Relaxed surfaces of Ba3In2O6He (I4/mmm)

Miller indices refer to the conventional cell with roughly a = 4.2 Å, c = 21.9 Å. A slab's termination, or an adsorbate's site, needn't be the most stable one. Unless it was free, the lattice is the bulk crystal's, which may come from another functional.

A (001) slab (3 Ba, 1 He, 2 In and 6 O atoms), relaxed in r2SCAN+rVV10:
12
Lattice="4.1684 0 0 0 4.1684 0 0 0 24.6426" pbc="T T F"
O 0 0 7.916
Ba 2.084 2.084 8.277
In 0 0 9.964
O 2.084 0 10.439
O 0 2.084 10.439
He 0 0 12.321
Ba 2.084 2.084 12.321
O 2.084 0 14.203
O 0 2.084 14.203
In 0 0 14.679
Ba 2.084 2.084 16.366
O 0 0 16.726

A (101) slab (18 Ba, 6 He, 12 In and 36 O atoms), relaxed in r2SCAN+rVV10:
72
Lattice="8.3368 0 0 -2.0842 11.2217 0 0 0 28.0876" pbc="T T F"
He 0.007 10.178 6.527
O 0 1.518 8.197
O 4.168 1.519 8.197
In 2.084 2.005 8.472
In 6.252 2.004 8.472
O 2.084 3.92 9.193
O 6.252 3.919 9.193
Ba 2.084 6.501 9.371
Ba 6.252 6.501 9.371
O 0 8.28 9.513
O 4.168 8.283 9.512
Ba 2.084 10.427 9.836
Ba 6.252 10.427 9.836
O 2.084 0.846 10.236
O 6.252 0.846 10.236
Ba 0 3.275 10.772
Ba 4.168 3.276 10.772
O 0 5.727 11.33
O 4.168 5.728 11.328
In 0 7.788 11.584
In 4.168 7.789 11.584
O 2.084 8.267 11.636
O 6.252 8.267 11.636
He -0.002 10.06 11.998
He 4.168 10.06 11.998
O 0 0.641 12.26
O 4.168 0.64 12.26
In 2.084 1.111 12.389
In 6.252 1.111 12.39
O 2.085 3.138 12.842
O 6.252 3.138 12.843
Ba 2.084 5.696 13.336
Ba 6.253 5.696 13.336
O 0 7.853 13.729
O 4.168 7.853 13.729
Ba 2.084 9.673 14.044
Ba 6.253 9.673 14.044
O 2.084 0.272 14.358
O 6.253 0.272 14.358
Ba 0 2.429 14.751
Ba 4.168 2.429 14.752
O 0.001 4.987 15.245
O 4.168 4.987 15.245
In 0 7.014 15.698
In 4.168 7.014 15.698
O 2.084 7.485 15.828
O 6.253 7.484 15.827
He 0 9.286 16.089
He 4.17 9.287 16.09
In 2.084 0.336 16.503
In 6.253 0.337 16.503
O 2.084 11.079 16.452
O 6.253 11.079 16.452
O 2.084 2.397 16.76
O 6.253 2.398 16.757
Ba 2.084 4.849 17.316
Ba 6.253 4.849 17.315
O 0 7.279 17.851
O 4.169 7.279 17.851
Ba 2.085 8.919 18.252
Ba 6.253 8.919 18.252
O 0 11.064 18.575
O 4.168 11.066 18.574
Ba 0 1.624 18.716
Ba 4.168 1.624 18.716
O 0 4.206 18.894
O 4.169 4.205 18.894
In 0 6.121 19.616
In 4.169 6.12 19.616
O 2.085 6.606 19.89
O 6.253 6.607 19.891
He 4.161 9.169 21.561

A (110) slab (12 Ba, 4 He, 8 In and 24 O atoms), relaxed in r2SCAN+rVV10:
48
Lattice="5.895 0 0 -2.9475 11.0264 0 0 0 27.59" pbc="T T F"
He 3.999 0 6.583
O 1.362 2.09 8.165
O -1.585 8.937 8.165
Ba 0.191 0 9.046
Ba -0.023 4.095 9.423
Ba 2.925 6.931 9.423
In 2.822 2.379 9.478
In -0.125 8.647 9.478
O 3.155 4.417 9.709
O 0.208 6.609 9.709
O 4.509 1.757 10.506
O 1.562 9.269 10.506
O 1.481 1.912 11.066
O -1.466 9.115 11.066
He 5.818 0 12.132
Ba 2.885 0 12.273
In -0.117 2.314 12.314
O -0.123 4.382 12.315
O 2.825 6.645 12.315
In 2.831 8.712 12.314
Ba 2.847 4.091 12.366
Ba -0.101 6.936 12.366
O 4.226 1.867 13.628
O 1.279 9.159 13.628
O 1.279 1.867 13.962
O -1.669 9.159 13.962
Ba -0.101 4.091 15.224
Ba 2.847 6.936 15.224
Ba 5.833 0 15.317
In 2.831 2.314 15.276
O 2.825 4.382 15.275
O -0.123 6.645 15.275
In -0.117 8.712 15.276
He 2.871 0 15.458
O 4.429 1.912 16.523
O 1.481 9.115 16.523
O 1.562 1.757 17.084
O -1.386 9.269 17.084
O 0.208 4.417 17.881
O 3.155 6.609 17.881
In -0.125 2.379 18.112
In 2.822 8.647 18.112
Ba 2.925 4.095 18.167
Ba -0.023 6.931 18.167
Ba 3.138 0 18.544
O 4.31 2.09 19.425
O 1.362 8.937 19.425
He 1.052 0 21.007

A (100) slab (15 Ba, 5 He, 10 In and 30 O atoms), relaxed in r2SCAN+rVV10 with the first 24 atoms held:
60
Lattice="4.1684 0 0 0 22.0529 0 0 0 26.221" pbc="T T F"
Ba 0 0 12.068
O 2.084 1.879 12.068
Ba 0 4.049 12.068
O 0 6.605 12.068
In 0 8.676 12.068
O 2.084 9.147 12.068
He 0 11.026 12.068
O 2.084 12.906 12.068
In 0 13.377 12.068
O 0 15.448 12.068
Ba 0 18.004 12.068
O 2.084 20.174 12.068
He 2.084 0 14.153
O 0 1.879 14.153
In 2.084 2.35 14.153
O 2.084 4.421 14.153
Ba 2.084 6.978 14.153
O 0 9.147 14.153
Ba 2.084 11.026 14.153
O 0 12.906 14.153
Ba 2.084 15.075 14.153
O 2.084 17.632 14.153
In 2.084 19.703 14.153
O 0 20.174 14.153
He 0 11.026 6.955
He 2.084 0 7.327
O 0 2.004 9.924
O 0 20.048 9.924
In 2.084 2.478 10.043
O 0 9.06 9.979
Ba 2.084 11.026 10.035
O 0 12.993 9.979
In 2.084 19.575 10.043
Ba 2.084 6.987 10.145
Ba 2.084 15.066 10.145
O 2.084 4.513 10.337
O 2.084 17.54 10.337
He 0 11.026 16.061
Ba 0 4.106 16.178
O 0 6.694 16.219
O 0 15.359 16.219
Ba 0 17.946 16.178
O 2.084 1.824 16.255
In 0 8.764 16.258
O 2.084 9.273 16.277
O 2.084 12.78 16.277
In 0 13.288 16.258
O 2.084 20.229 16.255
Ba 0 0 16.417
O 2.084 4.566 17.896
O 2.084 17.487 17.896
In 2.084 2.542 18.237
Ba 2.084 7.034 18.151
Ba 2.084 15.018 18.151
In 2.084 19.511 18.237
Ba 2.084 11.026 18.334
O 0 2.072 18.399
O 0 9.063 18.359
O 0 12.99 18.359
O 0 19.981 18.399

A (001) slab (6 Ba, 2 He, 4 In and 12 O atoms), relaxed in r2SCAN+rVV10 with the first 14 atoms held:
24
Lattice="4.1684 0 0 0 4.1684 0 0 0 35.669" pbc="T T F"
He 0 0 12.321
Ba 2.084 2.084 12.321
O 2.084 0 14.201
O 0 2.084 14.201
In 0 0 14.671
Ba 2.084 2.084 16.37
O 0 0 16.743
O 2.084 2.084 18.926
Ba 0 0 19.299
In 2.084 2.084 20.998
O 2.084 0 21.468
O 0 2.084 21.468
Ba 0 0 23.348
He 2.084 2.084 23.348
O 0 0 7.916
Ba 2.084 2.084 8.277
In 0 0 9.964
O 2.084 0 10.439
O 0 2.084 10.439
O 2.084 0 25.23
O 0 2.084 25.23
In 2.084 2.084 25.705
Ba 0 0 27.392
O 2.084 2.084 27.753
